Relaxed structures from a DFT study of N on Si's site at the 30° Shockley partial in Si (Fd-3m)

They can include metastable forms and reference structures, such as a clean host or a free molecule. Learned potentials proposed many of the starting structures, and made any amorphous part.

The defect in the dipole's cell (NSi575, charge +1), relaxed in r2SCAN:
576
Lattice="20.5541 -18.8822 0.9265 19.5229 18.8822 -0.7957 0 0 15.3992" pbc="T T T"
Si 11.991 9.043 -0.327
Si 27.569 9.824 -0.26
Si 16.501 5.89 -0.153
Si 25.388 6.66 -0.179
Si 25.367 9.011 -0.184
Si 14.234 9.814 -0.206
Si 14.259 12.181 -0.183
Si 21.021 2.739 -0.051
Si 16.553 3.534 -0.087
Si 23.229 3.528 -0.078
Si 23.176 5.879 -0.128
Si 18.728 6.667 -0.125
Si 18.709 9.023 -0.139
Si 20.934 9.803 -0.134
Si 20.941 12.161 -0.104
Si 23.161 12.943 -0.13
Si 16.502 12.953 -0.116
Si 23.193 15.301 -0.063
Si 16.557 15.312 -0.04
Si 18.799 16.106 -0.015
Si 12.38 -0.409 0.141
Si 18.916 -0.399 0.081
Si 14.553 0.392 0.067
Si 21.121 0.386 0.058
Si 25.752 -2.743 0.238
Si 12.423 -2.778 0.267
Si 10.289 -6.035 0.438
Si 10.284 -3.726 0.439
Si 30.317 -3.309 0.365
Si 30.316 -5.751 0.451
Si 8.049 -6.726 0.559
Si 5.877 -2.775 0.674
Si 32.603 -2.691 0.828
Si 5.948 -0.392 0.852
Si 3.782 0.409 0.945
Si 39.538 -0.407 1.07
Si 37.345 0.399 1.125
Si 4.062 2.765 1.165
Si 6.331 3.534 1.243
Si 32.847 -0.365 1.31
Si 6.377 5.902 1.316
Si 33.121 3.612 1.446
Si 33.137 5.949 1.488
Si 8.626 6.66 1.512
Si 28.702 6.716 1.617
Si 28.689 9.054 1.636
Si 10.869 9.875 1.557
Si 9.185 -0.623 1.722
Si 10.95 2.697 1.68
Si 30.915 2.88 1.668
Si 26.578 3.468 1.74
Si 26.527 5.845 1.707
Si 13.136 5.887 1.676
Si 15.358 9.033 1.734
Si 28.875 -0.386 1.805
Si 24.362 2.734 1.837
Si 13.174 3.522 1.76
Si 19.846 5.88 1.809
Si 15.369 6.67 1.756
Si 22.064 6.66 1.799
Si 22.041 9.013 1.787
Si 17.591 9.809 1.783
Si 24.259 9.791 1.751
Si 24.257 12.142 1.778
Si 17.607 12.169 1.813
Si 19.838 12.951 1.83
Si 24.532 0.389 1.899
Si 17.683 2.744 1.861
Si 19.901 3.525 1.865
Si 19.884 15.309 1.904
Si 22.111 16.103 1.887
Si 15.599 -0.398 2.042
Si 22.309 -0.404 1.951
Si 11.247 0.37 2.038
Si 17.806 0.392 2.002
Si 17.96 -16.116 2.104
Si 20.187 -15.32 2.083
Si 20.18 -3.534 2.108
Si 15.725 -2.752 2.128
Si 22.399 -2.753 2.11
Si 20.239 -12.962 2.153
Si 15.825 -12.156 2.21
Si 22.47 -12.177 2.168
Si 15.824 -9.807 2.232
Si 22.488 -9.817 2.195
Si 18.041 -9.025 2.193
Si 24.721 -9.035 2.239
Si 18.018 -6.672 2.178
Si 24.713 -6.673 2.215
Si 13.571 -5.907 2.244
Si 20.237 -5.888 2.166
Si 13.527 -3.553 2.193
Si 26.911 -3.518 2.199
Si 26.944 -5.88 2.288
Si 9.169 -2.884 2.331
Si 29.134 -2.69 2.27
Si 30.906 0.616 2.25
Si 29.201 -9.835 2.391
Si 11.389 -9.069 2.352
Si 11.376 -6.73 2.373
Si 31.443 -6.61 2.429
Si 6.944 -5.959 2.504
Si 6.96 -3.619 2.55
Si 33.699 -5.894 2.656
Si 33.743 -3.533 2.735
Si 7.251 0.367 2.701
Si 36.011 -2.77 2.818
Si 2.707 -0.408 2.863
Si 0.513 0.398 2.919
Si 36.293 -0.418 3.053
Si 34.135 0.39 3.159
Si 7.475 2.709 3.151
Si 34.202 2.769 3.324
Si 32.032 6.717 3.432
Si 9.746 3.439 3.534
Si 9.751 5.834 3.472
Si 11.987 9.051 3.518
Si 29.798 3.718 3.556
Si 29.793 6.025 3.551
Si 11.984 6.665 3.569
Si 14.23 9.82 3.646
Si 27.587 9.803 3.591
Si 14.319 2.742 3.729
Si 27.666 2.757 3.695
Si 16.497 5.886 3.699
Si 23.193 5.873 3.716
Si 25.412 6.636 3.652
Si 18.725 6.664 3.727
Si 18.708 9.022 3.711
Si 25.381 8.996 3.654
Si 20.934 9.804 3.716
Si 14.25 12.189 3.671
Si 20.946 12.162 3.745
Si 23.17 12.943 3.72
Si 16.494 12.957 3.74
Si 27.711 0.398 3.753
Si 21.038 2.737 3.793
Si 16.548 3.527 3.766
Si 23.248 3.52 3.766
Si 16.543 15.316 3.82
Si 23.214 15.304 3.784
Si 18.784 16.106 3.843
Si 18.975 -0.396 3.91
Si 25.543 -0.401 3.886
Si 21.188 0.386 3.881
Si 21.27 -16.117 4.002
Si 23.514 -15.322 4.024
Si 19.06 -2.749 4.023
Si 12.231 -0.426 4.049
Si 14.446 0.39 3.952
Si 16.884 -15.311 4.055
Si 16.919 -12.956 4.117
Si 23.574 -12.962 4.096
Si 19.139 -12.171 4.088
Si 19.147 -9.815 4.115
Si 21.371 -9.033 4.117
Si 21.352 -6.676 4.1
Si 16.906 -5.89 4.105
Si 23.578 -5.898 4.125
Si 16.851 -3.537 4.051
Si 23.529 -3.542 4.055
Si 12.416 -2.774 4.125
Si 25.749 -2.747 4.087
Si 25.817 -12.186 4.159
Si 12.512 -9.834 4.249
Si 25.844 -9.818 4.178
Si 14.716 -9.028 4.167
Si 14.695 -6.679 4.157
Si 28.093 -6.654 4.239
Si 28.083 -9.034 4.291
Si 10.247 -5.918 4.296
Si 30.329 -5.83 4.333
Si 10.226 -3.556 4.302
Si 30.349 -3.446 4.264
Si 8.048 -6.731 4.411
Si 5.916 -2.793 4.517
Si 6.123 -0.429 4.641
Si 32.628 -2.73 4.656
Si 30.928 0.606 4.705
Si 3.911 0.39 4.753
Si 32.976 -0.403 5.041
Si 39.483 -0.408 4.97
Si 37.29 0.396 5.042
Si 4.078 2.755 5.006
Si 6.343 3.521 5.078
Si 6.383 5.89 5.159
Si 33.13 3.612 5.267
Si 33.141 5.948 5.333
Si 30.932 2.852 5.386
Si 8.629 6.651 5.359
Si 10.872 9.851 5.422
Si 10.921 2.686 5.544
Si 13.122 5.885 5.53
Si 28.705 6.71 5.518
Si 28.694 9.049 5.512
Si 13.156 3.513 5.614
Si 26.551 3.53 5.628
Si 26.511 5.882 5.59
Si 15.361 6.665 5.606
Si 22.074 6.654 5.644
Si 15.353 9.029 5.582
Si 22.045 9.007 5.634
Si 17.589 9.806 5.632
Si 24.265 9.772 5.596
Si 24.257 12.127 5.628
Si 28.979 -0.368 5.658
Si 17.695 2.745 5.707
Si 24.353 2.739 5.704
Si 19.914 3.522 5.712
Si 19.855 5.877 5.655
Si 17.608 12.166 5.661
Si 19.84 12.951 5.678
Si 19.89 15.309 5.748
Si 22.119 16.105 5.728
Si 15.649 -0.397 5.847
Si 22.263 -0.405 5.845
Si 17.854 0.393 5.824
Si 24.459 0.389 5.816
Si 20.179 -15.32 5.943
Si 17.95 -16.117 5.967
Si 20.234 -12.962 6.008
Si 22.464 -12.175 6.022
Si 22.486 -9.815 6.046
Si 18.04 -9.026 6.045
Si 18.015 -6.673 6.033
Si 20.232 -5.892 6.019
Si 13.536 -3.555 6.042
Si 20.178 -3.537 5.96
Si 26.916 -3.514 6.047
Si 15.734 -2.752 5.969
Si 22.395 -2.757 5.962
Si 11.089 0.352 5.987
Si 15.827 -12.156 6.056
Si 15.824 -9.807 6.083
Si 24.72 -9.035 6.091
Si 24.714 -6.672 6.064
Si 13.579 -5.909 6.087
Si 26.947 -5.88 6.134
Si 29.15 -2.691 6.106
Si 29.2 -9.848 6.244
Si 11.391 -9.071 6.179
Si 11.382 -6.733 6.176
Si 31.444 -6.651 6.304
Si 9.143 -2.875 6.308
Si 6.938 -5.964 6.358
Si 6.943 -3.625 6.427
Si 33.689 -5.895 6.517
Si 33.728 -3.528 6.601
Si 35.988 -2.764 6.68
Si 2.763 -0.406 6.668
Si 0.564 0.396 6.741
Si 7.088 0.395 6.653
Si 9.14 -0.621 6.961
Si 36.127 -0.4 6.951
Si 7.446 2.727 7.022
Si 33.914 0.421 7.068
Si 34.149 2.779 7.18
Si 9.744 5.838 7.329
Si 32.032 6.71 7.281
Si 9.731 3.448 7.392
Si 29.858 3.517 7.405
Si 29.839 5.885 7.4
Si 11.979 6.666 7.43
Si 11.985 9.052 7.384
Si 27.572 9.817 7.44
Si 16.503 5.89 7.545
Si 25.4 6.641 7.531
Si 25.373 8.998 7.52
Si 14.231 9.816 7.496
Si 14.254 12.182 7.519
Si 27.834 0.408 7.632
Si 14.333 2.742 7.571
Si 27.664 2.748 7.553
Si 16.556 3.533 7.611
Si 23.243 3.522 7.628
Si 23.184 5.874 7.575
Si 18.73 6.665 7.573
Si 18.71 9.022 7.559
Si 20.935 9.801 7.563
Si 20.942 12.159 7.594
Si 23.163 12.939 7.566
Si 16.497 12.956 7.587
Si 23.194 15.299 7.635
Si 25.636 -0.406 7.723
Si 21.033 2.736 7.654
Si 16.552 15.315 7.663
Si 18.794 16.106 7.689
Si 21.282 -16.118 7.848
Si 12.383 -0.409 7.838
Si 18.944 -0.397 7.786
Si 14.556 0.393 7.763
Si 21.161 0.385 7.77
Si 16.854 -15.321 7.911
Si 23.525 -15.325 7.866
Si 23.578 -12.965 7.941
Si 19.129 -12.177 7.941
Si 21.353 -6.677 7.95
Si 16.843 -3.536 7.903
Si 23.53 -3.541 7.904
Si 19.053 -2.751 7.875
Si 25.755 -2.754 7.936
Si 16.906 -12.963 7.97
Si 25.821 -12.193 8.005
Si 19.144 -9.819 7.966
Si 25.843 -9.824 8.027
Si 14.709 -9.036 8.019
Si 21.368 -9.035 7.968
Si 14.685 -6.684 8.011
Si 16.896 -5.891 7.957
Si 23.579 -5.897 7.973
Si 12.423 -2.778 7.966
Si 12.495 -9.824 8.101
Si 28.081 -9.038 8.141
Si 28.084 -6.657 8.091
Si 10.29 -6.037 8.138
Si 10.285 -3.727 8.138
Si 30.328 -3.444 8.11
Si 30.317 -5.83 8.188
Si 8.051 -6.732 8.258
Si 5.877 -2.775 8.372
Si 32.59 -2.719 8.526
Si 5.949 -0.393 8.551
Si 3.784 0.409 8.646
Si 39.514 -0.407 8.789
Si 37.309 0.395 8.855
Si 4.062 2.765 8.866
Si 6.331 3.534 8.944
Si 32.777 -0.385 9.011
Si 6.376 5.9 9.019
Si 33.103 3.594 9.151
Si 33.128 5.936 9.189
Si 8.625 6.657 9.216
Si 28.708 6.705 9.317
Si 28.692 9.046 9.336
Si 10.865 9.875 9.284
Si 9.186 -0.623 9.417
Si 10.95 2.698 9.378
Si 30.898 2.843 9.398
Si 13.136 5.888 9.376
Si 15.358 9.033 9.433
Si 24.259 9.791 9.448
Si 13.174 3.522 9.459
Si 26.576 3.49 9.507
Si 19.847 5.879 9.507
Si 26.525 5.859 9.452
Si 15.369 6.671 9.455
Si 22.065 6.659 9.497
Si 22.042 9.012 9.485
Si 17.592 9.808 9.481
Si 24.258 12.141 9.474
Si 17.608 12.168 9.511
Si 19.839 12.95 9.528
Si 17.684 2.744 9.559
Si 24.366 2.737 9.558
Si 19.903 3.524 9.564
Si 19.886 15.308 9.602
Si 22.112 16.102 9.584
Si 15.601 -0.398 9.738
Si 22.326 -0.401 9.699
Si 28.797 -0.404 9.688
Si 11.248 0.37 9.735
Si 17.81 0.391 9.698
Si 24.554 0.393 9.667
Si 17.951 -16.12 9.809
Si 20.181 -15.324 9.787
Si 20.178 -3.535 9.808
Si 15.726 -2.753 9.826
Si 22.397 -2.754 9.809
Si 20.234 -12.966 9.856
Si 15.818 -12.165 9.912
Si 22.465 -12.181 9.87
Si 15.821 -9.814 9.934
Si 22.483 -9.821 9.896
Si 18.037 -9.029 9.895
Si 24.716 -9.042 9.94
Si 18.017 -6.674 9.88
Si 24.703 -6.681 9.915
Si 13.572 -5.907 9.944
Si 20.236 -5.89 9.867
Si 13.528 -3.553 9.892
Si 26.893 -3.534 9.903
Si 26.932 -5.893 9.987
Si 9.17 -2.884 10.029
Si 29.118 -2.719 9.961
Si 30.841 0.576 10.031
Si 29.199 -9.839 10.098
Si 11.39 -9.07 10.054
Si 11.377 -6.73 10.074
Si 31.433 -6.61 10.172
Si 6.944 -5.959 10.201
Si 6.961 -3.619 10.247
Si 33.695 -5.898 10.363
Si 33.739 -3.537 10.434
Si 7.255 0.366 10.399
Si 36.003 -2.772 10.524
Si 2.71 -0.409 10.562
Si 0.517 0.398 10.619
Si 36.215 -0.416 10.784
Si 34.019 0.376 10.896
Si 7.477 2.708 10.851
Si 34.183 2.751 11.026
Si 32.029 6.71 11.133
Si 9.748 3.438 11.235
Si 9.753 5.831 11.174
Si 11.99 9.045 11.227
Si 29.792 3.714 11.277
Si 29.792 6.023 11.258
Si 11.986 6.66 11.274
Si 14.232 9.818 11.347
Si 27.584 9.808 11.286
Si 14.319 2.74 11.425
Si 16.496 5.885 11.396
Si 23.187 5.878 11.42
Si 18.724 6.664 11.424
Si 25.399 6.664 11.366
Si 18.709 9.022 11.408
Si 25.373 9.016 11.362
Si 20.934 9.804 11.413
Si 14.254 12.187 11.372
Si 20.947 12.162 11.442
Si 23.17 12.945 11.416
Si 16.497 12.954 11.439
Si 21.031 2.74 11.498
Si 27.691 2.708 11.461
Si 16.546 3.527 11.463
Si 23.239 3.525 11.473
Si 16.546 15.312 11.518
Si 23.215 15.305 11.481
Si 18.786 16.104 11.541
Si 18.961 -0.397 11.614
Si 14.442 0.389 11.646
Si 21.167 0.388 11.594
Si 21.273 -16.116 11.702
Si 23.516 -15.32 11.725
Si 19.056 -2.751 11.723
Si 12.228 -0.427 11.746
Si 25.6 -0.407 11.679
Si 27.834 0.311 11.743
Si 16.872 -15.323 11.759
Si 16.91 -12.967 11.82
Si 23.576 -12.959 11.797
Si 19.131 -12.176 11.79
Si 19.143 -9.819 11.817
Si 21.368 -9.034 11.818
Si 21.35 -6.678 11.802
Si 16.903 -5.893 11.805
Si 23.577 -5.896 11.826
Si 16.848 -3.54 11.751
Si 23.509 -3.545 11.756
Si 12.416 -2.773 11.823
Si 25.726 -2.751 11.785
Si 25.818 -12.181 11.861
Si 25.845 -9.811 11.88
Si 14.713 -9.032 11.868
Si 14.693 -6.682 11.858
Si 28.088 -6.644 11.942
Si 12.51 -9.838 11.951
Si 28.083 -9.028 11.996
Si 10.246 -5.915 11.994
Si 10.225 -3.554 12.001
Si 30.318 -3.355 11.978
Si 8.047 -6.727 12.108
Si 30.3 -5.78 12.069
Si 5.918 -2.793 12.215
Si 6.129 -0.43 12.338
Si 32.62 -2.74 12.361
Si 3.919 0.391 12.447
Si 30.664 0.513 12.557
Si 39.482 -0.409 12.661
Si 37.288 0.397 12.733
Si 4.082 2.756 12.704
Si 32.82 -0.412 12.806
Si 6.346 3.522 12.777
Si 6.386 5.892 12.859
Si 33.096 3.552 12.971
Si 33.113 5.908 13.033
Si 30.868 2.807 13.123
Si 8.631 6.653 13.06
Si 10.871 9.86 13.121
Si 10.922 2.684 13.244
Si 13.126 5.877 13.229
Si 28.697 6.726 13.213
Si 28.689 9.062 13.209
N 28.937 -0.328 13.303
Si 13.158 3.507 13.313
Si 26.544 3.545 13.327
Si 26.505 5.898 13.29
Si 15.362 6.663 13.305
Si 22.065 6.661 13.344
Si 15.357 9.027 13.281
Si 22.04 9.013 13.334
Si 17.592 9.804 13.331
Si 24.257 9.789 13.299
Si 24.252 12.139 13.33
Si 17.686 2.746 13.406
Si 24.348 2.741 13.407
Si 19.903 3.527 13.411
Si 19.847 5.881 13.355
Si 17.613 12.164 13.359
Si 19.843 12.949 13.376
Si 19.893 15.307 13.445
Si 22.122 16.104 13.425
Si 15.635 -0.398 13.545
Si 17.833 0.393 13.521
Si 24.431 0.388 13.533
Si 20.183 -15.315 13.641
Si 22.238 -0.408 13.552
Si 17.954 -16.116 13.665
Si 20.24 -12.955 13.707
Si 22.473 -12.161 13.721
Si 22.499 -9.796 13.746
Si 18.03 -9.037 13.745
Si 18.008 -6.681 13.733
Si 20.226 -5.897 13.72
Si 13.534 -3.555 13.741
Si 20.168 -3.542 13.662
Si 26.934 -3.406 13.733
Si 15.731 -2.753 13.668
Si 22.384 -2.759 13.665
Si 29.107 -2.33 13.714
Si 11.089 0.351 13.687
Si 15.806 -12.181 13.757
Si 15.812 -9.824 13.783
Si 24.738 -9.002 13.792
Si 24.741 -6.625 13.766
Si 13.577 -5.908 13.786
Si 26.991 -5.81 13.833
Si 29.202 -9.843 13.945
Si 11.39 -9.068 13.878
Si 11.38 -6.731 13.874
Si 31.442 -6.632 14.003
Si 9.143 -2.874 14.008
Si 6.937 -5.961 14.056
Si 6.943 -3.623 14.127
Si 33.692 -5.892 14.216
Si 33.729 -3.526 14.307
Si 35.993 -2.765 14.376
Si 2.772 -0.407 14.36
Si 0.578 0.398 14.426
Si 7.088 0.395 14.353
Si 36.134 -0.402 14.634
Si 9.14 -0.62 14.663
Si 7.447 2.726 14.721
Si 33.921 0.419 14.757
Si 34.157 2.775 14.881
Si 27.986 0.305 15.032
Si 9.746 5.836 15.027
Si 32.032 6.712 14.979
Si 9.732 3.446 15.091
Si 29.852 3.565 15.108
Si 29.83 5.921 15.096
Si 11.983 6.659 15.124
Si 27.707 2.682 15.172
Si 14.332 2.74 15.272
Si 25.703 -0.408 15.359
Si 21.288 -16.115 15.544
Si 16.859 -15.319 15.607
Si 23.53 -15.32 15.563
Si 23.584 -12.958 15.639
Si 19.13 -12.174 15.639
Si 21.357 -6.674 15.648
Si 16.839 -3.537 15.603
Si 23.527 -3.535 15.604
Si 19.047 -2.752 15.576
Si 16.907 -12.962 15.668
Si 25.827 -12.182 15.702
Si 19.146 -9.817 15.664
Si 25.852 -9.808 15.725
Si 14.708 -9.035 15.718
Si 21.371 -9.03 15.667
Si 14.683 -6.685 15.709
Si 16.893 -5.892 15.657
Si 23.585 -5.889 15.674
Si 12.495 -9.822 15.797
Si 28.09 -9.016 15.836
Si 28.1 -6.625 15.786
